Relaxed surfaces of RuPd (P4/nmm)

Miller indices refer to the conventional cell with roughly a = 2.7 Å, c = 7.8 Å. A slab's termination, or an adsorbate's site, needn't be the most stable one. Unless it was free, the lattice is the bulk crystal's, which may come from another functional.

A (001) slab (2 Pd and 2 Ru atoms), relaxed in RPBE:
4
Lattice="2.7485 0 0 0 2.7485 0 0 0 20.1909" pbc="T T F"
Pd 2.061 2.061 7.247
Ru 0.687 0.687 9.244
Ru 2.061 2.061 10.947
Pd 0.687 0.687 12.944

A (001) slab with H added as an adsorbate (1 H, 8 Pd and 8 Ru atoms), relaxed in RPBE with the first 8 atoms held:
17
Lattice="5.4969 0 0 0 5.4969 0 0 0 20.1909" pbc="T T F"
Pd 2.061 2.061 5.997
Pd 4.81 2.061 5.997
Pd 2.061 4.81 5.997
Pd 4.81 4.81 5.997
Ru 0.687 0.687 7.994
Ru 3.436 0.687 7.994
Ru 0.687 3.436 7.994
Ru 3.436 3.436 7.994
Ru 2.062 2.062 9.706
Ru 4.81 2.061 9.694
Ru 2.061 4.81 9.694
Ru 4.81 4.81 9.704
Pd 0.691 0.691 11.713
Pd 3.431 0.691 11.713
Pd 0.691 3.431 11.713
Pd 3.431 3.431 11.713
H 4.811 4.811 12.037

A (001) slab with H added as an adsorbate (1 H, 8 Pd and 8 Ru atoms), relaxed in RPBE with the first 8 atoms held:
17
Lattice="5.4969 0 0 0 5.4969 0 0 0 20.1909" pbc="T T F"
Pd 2.061 2.061 5.997
Pd 4.81 2.061 5.997
Pd 2.061 4.81 5.997
Pd 4.81 4.81 5.997
Ru 0.687 0.687 7.994
Ru 3.436 0.687 7.994
Ru 0.687 3.436 7.994
Ru 3.436 3.436 7.994
Ru 2.086 2.061 9.698
Ru 4.785 2.061 9.698
Ru 2.066 4.81 9.702
Ru 4.805 4.81 9.702
Pd 0.687 0.701 11.718
Pd 3.436 0.693 11.692
Pd 0.687 3.422 11.718
Pd 3.436 3.429 11.692
H 0.687 4.81 12.737

A (001) slab with H added as an adsorbate (1 H, 8 Pd and 8 Ru atoms), relaxed in RPBE with the first 8 atoms held:
17
Lattice="5.4969 0 0 0 5.4969 0 0 0 20.1909" pbc="T T F"
Pd 2.061 2.061 5.997
Pd 4.81 2.061 5.997
Pd 2.061 4.81 5.997
Pd 4.81 4.81 5.997
Ru 0.687 0.687 7.994
Ru 3.436 0.687 7.994
Ru 0.687 3.436 7.994
Ru 3.436 3.436 7.994
Ru 2.078 2.078 9.705
Ru 4.793 2.078 9.705
Ru 2.078 4.793 9.705
Ru 4.793 4.793 9.705
Pd 0.687 0.687 11.686
Pd 3.436 0.687 11.702
Pd 0.687 3.436 11.702
Pd 3.436 3.436 11.711
H 0.687 0.687 13.261

A (001) slab with CO added as an adsorbate (1 C, 1 O, 8 Pd and 8 Ru atoms), relaxed in RPBE with the first 8 atoms held:
18
Lattice="5.4969 0 0 0 5.4969 0 0 0 20.1909" pbc="T T F"
Pd 2.061 2.061 5.997
Pd 4.81 2.061 5.997
Pd 2.061 4.81 5.997
Pd 4.81 4.81 5.997
Ru 0.687 0.687 7.994
Ru 3.436 0.687 7.994
Ru 0.687 3.436 7.994
Ru 3.436 3.436 7.994
Ru 2.061 2.081 9.703
Ru 4.81 2.076 9.697
Ru 2.061 4.792 9.705
Ru 4.81 4.795 9.695
Pd 0.694 3.437 11.696
Pd 3.428 3.436 11.696
Pd 0.685 0.689 11.79
Pd 3.436 0.688 11.788
C 4.807 0.658 13.286
O 4.813 0.647 14.459

A (001) slab with CO added as an adsorbate (1 C, 1 O, 8 Pd and 8 Ru atoms), relaxed in RPBE with the first 8 atoms held:
18
Lattice="5.4969 0 0 0 5.4969 0 0 0 20.1909" pbc="T T F"
Pd 2.061 2.061 5.997
Pd 4.81 2.061 5.997
Pd 2.061 4.81 5.997
Pd 4.81 4.81 5.997
Ru 0.687 0.687 7.994
Ru 3.436 0.687 7.994
Ru 0.687 3.436 7.994
Ru 3.436 3.436 7.994
Ru 2.061 2.061 9.696
Ru 4.81 2.061 9.687
Ru 2.061 4.81 9.687
Ru 4.81 4.81 9.703
Pd 0.692 0.692 11.738
Pd 3.431 0.691 11.737
Pd 0.691 3.431 11.738
Pd 3.431 3.431 11.738
C 2.06 2.062 12.829
O 2.061 2.061 14.027

A (001) slab with CO added as an adsorbate (1 C, 1 O, 8 Pd and 8 Ru atoms), relaxed in RPBE with the first 8 atoms held:
18
Lattice="5.4969 0 0 0 5.4969 0 0 0 20.1909" pbc="T T F"
Pd 2.061 2.061 5.997
Pd 4.81 2.061 5.997
Pd 2.061 4.81 5.997
Pd 4.81 4.81 5.997
Ru 0.687 0.687 7.994
Ru 3.436 0.687 7.994
Ru 0.687 3.436 7.994
Ru 3.436 3.436 7.994
Ru 2.07 2.07 9.698
Ru 4.802 2.069 9.699
Ru 2.07 4.801 9.698
Ru 4.801 4.801 9.698
Pd 3.433 0.687 11.679
Pd 0.688 3.437 11.679
Pd 3.436 3.435 11.694
Pd 0.684 0.69 11.837
C 0.711 0.672 13.75
O 0.726 0.663 14.906
